Relaxed structures: R-3m RbLuO2(10-14) on F-43m InP(110)

3 cells of RbLuO2(10-14) on 3 of InP(110), with [20-2-1] along [1-1-2]; the film is strained by +0.9% and −4.2% in the plane and +1.6% along its normal. The learned potential PET-MAD placed the film on the substrate, for up to three pairs of terminations. DFT then relaxed up to 6 Å on each side of the interface, with the rest of the substrate held and the rest of the film rigid, and the same atoms of each slab alone.

The interface (33 In, 24 Lu, 48 O, 33 P and 24 Rb atoms), relaxed in r2SCAN+rVV10:
162
Lattice="4.162 5.886 0 -8.3241 5.886 0 0 0 56" pbc="T T F"
P -2.083 4.235 6.721
P 2.079 4.235 6.721
P -2.083 10.121 6.721
In -4.165 5.468 7.382
In -0.003 5.468 7.382
In -4.165 11.354 7.382
In -2.078 2.93 8.941
In -6.24 8.816 8.941
In -2.078 8.816 8.941
P 0.002 1.466 9.041
P -4.16 7.352 9.041
P 0.002 7.352 9.041
P -2.08 4.383 11.075
P 2.082 4.383 11.075
In -4.16 5.865 11.135
In 0.002 5.865 11.135
P -2.08 10.269 11.075
In -4.16 11.752 11.135
P 0 1.472 13.181
In -2.081 2.943 13.181
In 2.081 2.943 13.181
P -4.162 7.357 13.181
P 0 7.357 13.181
In -2.081 8.829 13.181
In 0 0 15.262
P -6.243 4.414 15.262
P -2.081 4.415 15.262
P 2.081 4.415 15.262
In -4.162 5.886 15.262
In 0 5.886 15.262
P 0 1.472 17.343
In -2.081 2.943 17.343
In 2.081 2.943 17.343
P -4.162 7.357 17.343
P 0 7.357 17.343
In -2.081 8.829 17.343
In 0 0 19.424
P -6.243 4.414 19.424
P -2.081 4.415 19.424
P 2.081 4.415 19.424
In -4.162 5.886 19.424
In 0 5.886 19.424
P 0 1.472 21.505
In -2.081 2.943 21.505
In 2.081 2.943 21.505
P -4.162 7.357 21.505
P 0 7.357 21.505
In -2.081 8.829 21.505
In -4.178 5.857 23.55
In 0.006 5.862 23.539
In 0.001 0.02 23.639
P -2.075 4.392 23.588
P 2.087 4.396 23.605
P -2.106 10.28 23.587
P -0.016 7.436 25.56
In -1.999 2.873 25.654
In 2.034 2.98 25.742
P -4.231 7.334 25.655
In -2.173 8.832 25.697
P 0.041 1.378 25.827
In -4.197 5.343 27.198
In 0.021 5.582 27.212
P -2.031 4.257 27.785
P 2.05 4.313 27.921
P -2.07 9.988 27.941
In -4.11 11.583 27.945
O 0.138 0.309 30.014
Rb -5.316 7.334 30.122
Rb 0.057 3.242 30.342
O -2.509 2.332 30.803
Rb -2.608 5.291 30.787
O -5.261 4.442 30.928
Lu 2.148 6.143 30.954
Lu -3.216 10.081 31.008
Lu -0.471 8.249 31.061
O 0.018 6.005 31.199
O -2.72 8.016 31.212
O -5.458 9.917 31.257
O 2.283 6.191 33.066
O -3.285 10.157 33.122
Rb 0.84 1.216 33.187
O -0.508 8.151 33.157
Rb -1.979 3.097 33.398
Lu 2.83 4.044 33.421
Lu 0.045 5.997 33.437
Lu -2.734 7.972 33.447
Rb -4.778 5.09 33.471
O -2.13 5.87 33.742
O 0.64 3.901 33.752
O -4.9 7.826 33.76
O 2.858 4.103 35.666
O 0.083 6.065 35.666
O -2.691 8.027 35.666
Lu 0.66 3.916 35.962
Lu -2.115 5.878 35.962
Rb 2.745 6.856 35.963
Lu -4.889 7.84 35.962
Rb -0.029 8.818 35.963
Rb -2.804 10.78 35.963
O 1.238 1.764 36.261
O -1.536 3.726 36.261
O -4.311 5.688 36.261
O 0.638 3.906 38.202
O -2.137 5.868 38.202
O -4.912 7.83 38.202
Lu 1.214 1.757 38.498
Lu -1.56 3.719 38.498
Rb 3.3 4.697 38.499
Lu -4.335 5.681 38.498
Rb 0.525 6.66 38.499
Rb -2.25 8.621 38.499
O -0.982 1.567 38.796
O -3.757 3.529 38.796
O -6.531 5.491 38.796
O 1.192 1.748 40.737
O -1.582 3.709 40.737
O -4.357 5.671 40.737
Lu -1.006 1.56 41.033
Lu -3.78 3.522 41.033
Rb 1.08 4.501 41.034
Lu -6.555 5.484 41.033
Rb -1.695 6.463 41.034
Rb -4.47 8.425 41.034
O 3.735 5.294 41.332
O 0.96 7.256 41.332
O -1.815 9.218 41.332
O -1.028 1.551 43.273
O -3.802 3.513 43.273
O -6.577 5.475 43.273
Rb 1.634 2.342 43.57
Rb -1.14 4.304 43.57
Lu 3.711 5.288 43.569
Rb -3.915 6.266 43.57
Lu 0.936 7.25 43.569
Lu -1.838 9.212 43.569
O 1.515 5.098 43.867
O -1.26 7.06 43.867
O -4.035 9.022 43.867
O 3.734 5.307 45.798
O 0.96 7.269 45.798
O -1.815 9.231 45.798
Lu 1.554 5.165 46.136
Lu -1.221 7.127 46.136
Lu -3.996 9.089 46.136
Rb -0.597 2.125 46.196
Rb -3.371 4.087 46.196
Rb -6.146 6.049 46.196
O 2.088 2.98 46.395
O -0.686 4.942 46.395
O -3.461 6.904 46.395
O 1.541 5.147 48.37
O -1.234 7.109 48.37
O -4.008 9.071 48.37
Lu 2.052 2.923 48.512
Lu -0.722 4.885 48.512
Lu -3.497 6.847 48.512
O -0.097 2.829 48.851
O -2.872 4.791 48.851
O -5.647 6.753 48.851
Rb -0.008 0.015 49.273
Rb -2.782 1.977 49.273
Rb -5.557 3.939 49.273

The strained slab of R-3m RbLuO2(10-14) alone (24 Lu, 48 O and 24 Rb atoms), relaxed in r2SCAN+rVV10:
96
Lattice="4.162 5.886 0 -8.3241 5.886 0 0 0 33.6" pbc="T T F"
Rb 0.222 3.267 7.427
Rb -2.553 5.229 7.424
Rb -5.328 7.191 7.419
O 0.297 0.432 7.77
O -2.477 2.394 7.77
O -5.252 4.357 7.77
Lu 2.314 6.227 8.115
Lu -0.461 8.189 8.115
Lu -3.236 10.151 8.115
O 2.845 4.036 8.242
O 0.071 5.999 8.242
O -2.704 7.96 8.242
O 2.274 6.172 10.2
O -0.5 8.134 10.2
O -3.275 10.096 10.2
Rb 0.805 1.147 10.422
Rb -1.97 3.109 10.423
Rb -4.745 5.071 10.422
Lu 2.819 4 10.475
Lu 0.044 5.962 10.475
Lu -2.73 7.924 10.475
O 0.647 3.87 10.787
O -2.128 5.832 10.787
O -4.902 7.794 10.787
O 2.855 4.065 12.707
O 0.081 6.027 12.707
O -2.694 7.989 12.707
Lu 0.657 3.878 13.004
Lu -2.117 5.84 13.004
Rb 2.742 6.819 13.005
Lu -4.892 7.802 13.004
Rb -0.032 8.781 13.005
Rb -2.807 10.743 13.005
O -1.539 3.688 13.302
O -4.314 5.65 13.302
O -7.089 7.612 13.302
O 0.635 3.869 15.243
O -2.14 5.831 15.243
O -4.914 7.793 15.243
Lu 1.212 1.72 15.539
Lu -1.563 3.682 15.539
Lu -4.338 5.644 15.539
Rb 0.522 6.622 15.54
Rb -2.252 8.584 15.54
Rb -5.027 10.546 15.54
O -0.985 1.529 15.838
O -3.759 3.491 15.838
O -6.534 5.453 15.838
O 1.19 1.71 17.779
O -1.585 3.672 17.779
O -4.36 5.634 17.779
Lu -1.008 1.523 18.075
Lu -3.783 3.485 18.075
Rb 1.077 4.463 18.075
Lu -6.558 5.447 18.075
Rb -1.698 6.425 18.075
Rb -4.472 8.387 18.075
O 0.957 7.219 18.373
O -1.817 9.181 18.373
O -4.592 11.143 18.373
O -1.03 1.513 20.314
O -3.805 3.475 20.314
O -6.58 5.437 20.314
Rb -1.143 4.267 20.611
Lu 3.708 5.25 20.61
Rb -3.918 6.229 20.611
Lu 0.934 7.212 20.61
Rb -6.692 8.191 20.611
Lu -1.841 9.174 20.61
O 1.512 5.06 20.909
O -1.263 7.022 20.909
O -4.037 8.984 20.909
O 0.957 7.232 22.84
O -1.818 9.194 22.84
O -4.592 11.156 22.84
Rb -0.6 2.087 23.237
Rb -3.374 4.049 23.237
Lu 1.551 5.128 23.177
Rb -6.149 6.011 23.237
Lu -1.224 7.09 23.177
Lu -3.998 9.052 23.177
O -0.689 4.904 23.437
O -3.464 6.866 23.437
O -6.239 8.828 23.437
O 1.538 5.11 25.412
O -1.236 7.072 25.412
O -4.011 9.034 25.412
Lu -0.725 4.847 25.553
Lu -3.5 6.809 25.553
Lu -6.274 8.771 25.553
O -0.1 2.792 25.892
O -2.875 4.753 25.892
O -5.649 6.715 25.892
Rb 1.377 7.825 26.314
Rb -1.398 9.787 26.314
Rb -4.172 11.749 26.314
